Relaxed crystal structures

Sr3Ga2Al2 (Immm), relaxed in r2SCAN:
{"group": "Immm", "cell": {"a": 4.418, "b": 4.861, "c": 19.473}, "sites": [["Sr", "2a", 0, 0, 0], ["Sr", "4j", 0.5, 0, 0.1847], ["Al", "4i", 0, 0, 0.4325], ["Ga", "4j", 0.5, 0, 0.3663]]}

Ba3Al4 (Immm), relaxed in r2SCAN:
{"group": "Immm", "cell": {"a": 4.613, "b": 5.226, "c": 20.701}, "sites": [["Ba", "2a", 0, 0, 0], ["Ba", "4j", 0.5, 0, 0.1828], ["Al", "4i", 0, 0, 0.4352], ["Al", "4j", 0.5, 0, 0.3719]]}

Ba2SrGa2Al2 (Immm), relaxed in r2SCAN:
{"group": "Immm", "cell": {"a": 4.453, "b": 4.99, "c": 20.438}, "sites": [["Sr", "2a", 0, 0, 0], ["Ba", "4j", 0.5, 0, 0.1819], ["Al", "4i", 0, 0, 0.4358], ["Ga", "4j", 0.5, 0, 0.3735]]}

Sr3Zn2Al2 (Immm), relaxed in r2SCAN:
{"group": "Immm", "cell": {"a": 4.575, "b": 4.291, "c": 21.157}, "sites": [["Sr", "2a", 0, 0, 0], ["Sr", "4j", 0.5, 0, 0.1851], ["Al", "4i", 0, 0, 0.4363], ["Zn", "4j", 0.5, 0, 0.3723]]}

Sr3Zn2Ge2 (Immm), relaxed in r2SCAN:
{"group": "Immm", "cell": {"a": 4.345, "b": 4.54, "c": 19.936}, "sites": [["Sr", "2a", 0, 0, 0], ["Sr", "4j", 0.5, 0, 0.1815], ["Ge", "4i", 0, 0, 0.4365], ["Zn", "4j", 0.5, 0, 0.3699]]}

Ba2CaGa2Al2 (Immm), relaxed in r2SCAN:
{"group": "Immm", "cell": {"a": 4.417, "b": 4.704, "c": 21.193}, "sites": [["Ca", "2a", 0, 0, 0], ["Ba", "4j", 0.5, 0, 0.1792], ["Al", "4i", 0, 0, 0.4397], ["Ga", "4j", 0.5, 0, 0.3791]]}
